Relaxed structures from a DFT study of an O vacancy near the interface of SiO2 on Si(001) (model 3)

They can include metastable forms and reference structures, such as a clean host or a free molecule. Learned potentials proposed many of the starting structures, and made any amorphous part.

A periodic cell (H12O137Si266), relaxed in HSE06:
415
Lattice="10.8886 10.8886 0 -10.8886 10.8886 0 0.5359 0.1607 30.0152" pbc="T T T"
O -8.088 8.172 0.148
O 2.819 8.182 0.162
O -2.571 2.688 0.253
O -2.589 13.584 0.269
Si 1.663 7.094 0.616
Si -6.968 9.29 0.628
Si 3.949 9.299 0.618
Si -6.472 15.004 0.636
Si 4.399 14.977 0.609
Si 1.642 17.968 0.588
Si -9.602 12.145 0.717
Si 1.29 12.168 0.717
Si 7.25 12.419 0.747
Si -1.46 3.756 0.841
Si -3.432 7.366 0.794
Si -1.746 9.1 0.762
Si -3.653 12.438 0.788
Si -1.478 14.664 0.832
Si -3.431 18.252 0.801
Si -1.743 19.979 0.762
Si 2.821 16.287 1.837
Si 2.836 5.415 1.86
Si -2.564 5.502 1.988
Si -5.316 8.196 1.952
Si 0.092 8.202 1.978
Si 5.58 8.201 1.959
Si -8.066 10.895 1.981
Si 2.836 10.908 1.963
Si 5.676 13.636 2.034
Si -2.574 16.393 2.003
Si 0.091 19.077 1.976
Si -2.592 10.837 2.113
Si 8.301 10.835 2.103
Si -5.224 13.646 2.068
Si 0.054 2.604 2.174
Si 0.046 13.512 2.163
Si 1.496 4.079 3.318
Si -6.672 6.747 3.261
Si 4.224 6.761 3.278
Si 1.461 9.563 3.347
Si -6.67 12.258 3.334
Si 4.229 12.265 3.321
Si 1.491 14.971 3.317
Si -3.916 4.143 3.394
Si -1.169 6.779 3.383
Si -9.436 9.547 3.356
Si -4.053 9.556 3.416
Si 6.843 9.562 3.416
Si -3.92 15.039 3.416
Si -1.171 17.667 3.39
Si 9.634 12.15 3.519
Si -1.253 12.16 3.514
Si 2.853 8.152 4.647
Si 2.854 19.027 4.645
Si 0.171 5.424 4.739
Si -5.332 5.456 4.721
Si -2.608 8.158 4.694
Si -8.035 13.618 4.699
Si 2.858 13.62 4.69
Si 0.17 16.313 4.744
Si -5.334 16.354 4.737
Si -2.607 19.051 4.698
Si -2.597 2.73 4.759
Si 0.148 10.847 4.812
Si -5.358 10.923 4.772
Si 5.533 10.929 4.768
Si -2.596 13.62 4.766
Si 0.143 21.726 4.819
Si -1.205 4.069 6.096
Si -3.959 6.812 6.081
Si 1.523 6.808 6.069
Si -6.713 9.509 6.067
Si -1.254 9.493 6.106
Si 4.178 9.517 6.065
Si -9.388 12.256 6.094
Si -3.972 12.274 6.115
Si 1.506 12.26 6.091
Si 6.917 12.277 6.113
Si -6.682 14.977 6.081
Si -1.204 14.958 6.102
Si 4.21 14.975 6.077
Si -3.958 17.708 6.088
Si 1.524 17.693 6.074
Si -1.258 20.379 6.117
Si -2.586 5.436 7.43
Si 0.133 8.141 7.436
Si -5.326 8.178 7.44
Si 5.561 8.185 7.441
Si -8.049 10.879 7.444
Si 2.842 10.882 7.444
Si -2.586 16.328 7.431
Si 0.133 19.029 7.44
Si 0.139 2.712 7.469
Si 2.864 5.454 7.455
Si -2.599 10.893 7.454
Si 8.287 10.895 7.457
Si -5.324 13.634 7.458
Si 0.144 13.6 7.469
Si 5.567 13.633 7.459
Si 2.867 16.339 7.456
Si 1.506 4.08 8.808
Si -1.218 6.781 8.793
Si 4.222 6.819 8.824
Si -3.974 9.544 8.809
Si 1.475 9.52 8.799
Si 6.911 9.548 8.812
Si -1.234 12.245 8.83
Si 9.652 12.247 8.833
Si -6.688 12.259 8.782
Si 4.204 12.257 8.786
Si -3.943 14.982 8.809
Si 1.509 14.965 8.81
Si 6.948 14.979 8.814
Si -1.22 17.671 8.795
Si 4.224 17.703 8.827
Si 1.472 20.41 8.801
Si -2.596 8.148 10.121
Si -2.599 19.04 10.121
Si 0.142 5.426 10.163
Si 2.842 8.183 10.179
Si -5.34 10.932 10.154
Si 0.132 10.872 10.178
Si 5.549 10.93 10.163
Si -8.015 13.615 10.169
Si -2.598 13.62 10.191
Si 2.877 13.611 10.171
Si 8.29 13.618 10.2
Si -5.288 16.345 10.175
Si 0.14 16.314 10.158
Si 5.602 16.34 10.181
Si 2.841 19.072 10.177
Si 0.129 21.763 10.18
Si -1.21 4.09 11.547
Si -3.923 6.815 11.534
Si 1.508 6.772 11.527
Si -1.258 9.49 11.493
Si 9.623 9.496 11.494
Si -6.699 9.591 11.517
Si 4.191 9.585 11.526
Si -9.37 12.242 11.514
Si 1.522 12.236 11.514
Si -4.011 12.29 11.545
Si -6.64 14.977 11.533
Si -1.214 14.979 11.54
Si 4.25 14.969 11.539
Si -3.924 17.704 11.532
Si 1.501 17.662 11.519
Si 6.878 12.284 11.556
Si 0.08 8.091 12.842
Si -5.31 8.229 12.812
Si 5.582 8.221 12.822
Si -2.672 10.84 12.801
Si 8.216 10.838 12.821
Si 0.172 13.596 12.847
Si 0.073 18.983 12.832
Si 0.177 2.71 12.86
Si -2.564 5.455 12.922
Si 2.923 5.45 12.901
Si -8.034 10.93 12.946
Si -2.565 16.346 12.919
Si 2.911 16.336 12.888
Si 2.854 10.922 12.952
Si -5.324 13.67 12.989
Si 5.561 13.657 13.001
Si -1.282 12.199 14.049
Si 1.446 9.437 14.143
Si 9.605 12.206 14.065
Si 1.436 20.334 14.124
Si 1.575 4.052 14.228
Si 4.297 6.888 14.221
Si 1.56 14.94 14.216
Si 4.277 17.784 14.194
Si -1.223 6.793 14.332
Si -4.004 9.535 14.251
Si 6.883 9.52 14.27
Si -3.918 15.058 14.343
Si 6.971 15.052 14.342
Si -1.228 17.687 14.327
Si -6.685 12.306 14.382
Si 4.198 12.287 14.396
Si -0.002 10.761 15.382
Si 10.89 10.761 15.387
Si 2.832 8.171 15.539
Si -2.499 13.564 15.502
Si 8.382 13.563 15.525
Si 2.818 19.069 15.516
Si 0.224 5.386 15.584
Si -5.125 5.774 15.643
Si -2.635 8.2 15.64
Si 0.219 16.285 15.573
Si 5.79 5.772 15.686
Si 8.257 8.187 15.662
Si -5.299 10.917 15.681
Si 5.576 10.886 15.705
Si 3.058 2.983 15.771
Si 3.03 13.86 15.755
O 1.068 0.889 16.105
O 1.051 11.797 16.091
Si -0.773 3.646 16.773
Si -0.789 14.555 16.76
Si 4.209 15.527 16.844
Si 4.238 4.639 16.893
Si 1.797 6.555 16.889
Si -6.883 9.641 16.879
Si 4.021 9.595 16.946
Si -1.492 9.77 16.895
Si 9.405 9.764 16.899
Si 7.268 12.045 16.924
Si -3.61 12.069 16.919
Si 1.787 17.458 16.881
Si 0.831 2.014 17.245
Si 0.806 12.917 17.236
O 2.321 13.51 17.248
O 2.344 2.611 17.254
Si -3.987 7.147 17.256
Si 6.95 7.127 17.324
O 3.023 5.613 17.436
O -2.541 10.924 17.424
O 8.358 10.921 17.427
O 3.01 16.504 17.409
H 3.101 10.533 17.648
H -7.798 10.573 17.593
H -1.181 4.042 18.132
O 5.018 14.897 18.105
H -1.236 14.959 18.105
O 1.064 7.207 18.188
O -0.895 9.002 18.214
O 6.759 12.901 18.218
O -4.086 12.955 18.206
O -5.84 14.935 18.176
O 1.064 18.097 18.191
O -0.892 19.888 18.221
Si -5.525 8.55 18.388
Si 5.426 8.527 18.458
O 0.281 12.122 18.543
O 0.332 1.232 18.57
O -3.336 4.471 18.883
Si -0.273 7.688 18.94
Si -4.547 14.329 18.923
Si 6.308 14.312 18.864
O -1.338 6.458 18.951
O -3.319 15.393 19.032
Si -0.251 18.598 18.97
Si -2.911 6.033 19.122
O -1.309 17.365 19.058
O -4.936 9.837 19.244
O 6.017 9.854 19.25
Si -2.877 16.949 19.28
O -6.121 7.526 19.533
O 4.95 7.518 19.68
Si 0.014 12.131 20.131
Si 0.073 1.302 20.159
O 0.163 8.143 20.429
O -5.018 13.99 20.411
O 5.821 14.062 20.366
O 0.217 19.097 20.434
O -1.569 12.064 20.512
O 9.378 12.162 20.539
O 0.725 2.683 20.645
O -3.182 6.312 20.713
Si -5.245 10.396 20.737
Si 5.686 10.477 20.711
O 0.696 10.785 20.734
O 4.666 11.722 20.704
O 0.647 13.5 20.667
O -10.159 10.851 20.81
O -6.219 11.679 20.811
O -3.096 17.241 20.89
O 3.233 13.863 21.004
Si -6.327 7.664 21.139
O -7.593 13.865 21.073
Si 4.702 13.261 21.202
Si 4.713 7.739 21.277
O 7.065 11.015 21.329
Si -6.139 13.229 21.274
O 1.685 5.031 21.392
Si 0.052 9.445 21.38
O -3.845 10.857 21.364
O 1.567 15.862 21.378
Si 0.058 20.384 21.397
O -5.975 9.194 21.549
O 3.038 18.145 21.482
Si 1.82 3.409 21.572
O 3.188 7.304 21.579
O 4.991 9.305 21.592
O -1.524 9.711 21.647
O 9.354 9.762 21.575
Si -2.296 11.13 21.63
Si 8.623 11.205 21.616
Si 1.76 14.246 21.555
O -5.368 6.683 21.982
Si -3.875 6.105 22.167
O 5.702 6.893 22.242
Si 2.414 6.114 22.347
Si 2.308 16.962 22.302
Si -3.72 17.09 22.409
O -3.914 4.551 22.636
O 5.2 13.409 22.735
O 0.798 9.172 22.775
O -5.622 13.412 22.796
O -3.888 15.503 22.775
O 0.729 20.073 22.826
O 1.484 2.906 23.064
O 3.526 5.253 23.148
O -2.168 11.842 23.064
O 8.775 11.835 23.085
O 1.492 13.732 23.058
O 3.432 16.115 23.099
O -3.15 6.947 23.346
O 1.395 6.725 23.434
O 1.315 17.584 23.4
Si 6.187 14.376 23.58
Si -4.667 14.389 23.668
H 1.918 3.3 23.826
H 1.934 14.144 23.803
O -1.042 18.496 23.933
Si 0.514 18.888 23.904
Si 0.68 8.076 23.951
O -0.851 7.741 24.251
O 7.187 13.435 24.422
Si -2.476 17.96 24.435
Si -2.799 12.076 24.521
Si 8.07 12.085 24.508
O -3.661 13.443 24.501
O 5.304 15.218 24.642
Si 3.896 15.992 24.629
Si 3.911 5.09 24.695
Si -2.292 7.215 24.69
O -5.578 15.191 24.737
O -3.717 10.791 24.937
O 7.148 10.794 24.898
O 2.701 4.197 25.312
O 1.354 8.648 25.283
O 2.723 15.108 25.323
O 4.055 17.458 25.266
O 4.031 6.533 25.387
O 7.814 8.285 25.381
O -2.225 16.661 25.414
O 1.03 19.359 25.351
O -2.137 5.821 25.514
O -1.553 12.277 25.528
O -2.95 8.357 25.645
H -8.289 10.443 25.608
O 9.269 12.321 25.564
O 5.364 8.823 25.745
O -5.471 8.821 25.758
Si 6.839 9.507 25.844
Si -4.02 9.542 25.932
H 2.847 10.591 25.906
O 0.729 2.674 26.188
O 0.76 13.558 26.172
Si 1.973 20.23 26.348
Si -6.399 7.644 26.392
Si 4.505 7.641 26.465
Si 2.131 9.436 26.457
Si 2.009 3.556 26.625
Si -0.737 13.11 26.638
Si 2.04 14.432 26.622
Si -0.766 2.231 26.67
O -1.554 14.488 26.924
Si -1.933 16.072 26.9
O 3.141 19.246 26.94
O -1.556 3.616 27.002
Si -1.93 5.199 26.994
O 3.2 8.369 27.088
O -7.772 13.516 27.339
O 3.146 13.478 27.306
O 6.944 10.11 27.366
O -3.974 10.174 27.431
O -5.58 15.027 27.442
O 5.324 14.992 27.405
O -5.587 6.794 27.522
O 1.057 20.85 27.531
O 1.605 4.771 27.596
O 5.381 6.826 27.569
O 1.069 9.965 27.56
O 1.636 15.616 27.632
O -0.686 16.89 27.577
O -0.721 6.024 27.718
O 5.393 12.282 27.732
O -3.315 5.409 27.792
O -5.535 12.323 27.773
O -3.278 16.277 27.771
O -0.552 12.085 27.888
O 10.321 12.07 27.895
Si -6.326 13.707 28.029
Si 4.594 13.663 27.995
Si -4.851 16.327 28.103
Si 5.991 16.32 28.076
Si -4.751 11.102 28.506
Si 6.187 11.056 28.456
Si 0.548 16.405 28.524
Si 0.564 5.518 28.574
Si 0.118 10.774 28.584
Si 11.003 10.756 28.575
O -0.98 9.748 29.204
O 9.913 9.725 29.2
O 1.377 6.702 29.312
O 5.142 10.137 29.29
O -5.8 10.165 29.31
O 1.344 17.597 29.278
H -3.181 7.276 29.38
H -3.171 18.158 29.385
O -3.697 11.795 29.507
O 7.245 11.763 29.452
O 0.008 4.441 29.629
O -6.496 14.021 29.609
O 4.424 13.971 29.577
O -0.072 15.373 29.587
H 2.373 13.263 29.746
O -5.076 16.219 29.712
O 5.748 16.224 29.682
H 2.378 2.349 29.751
O -9.933 11.213 29.873
O 0.949 11.236 29.886
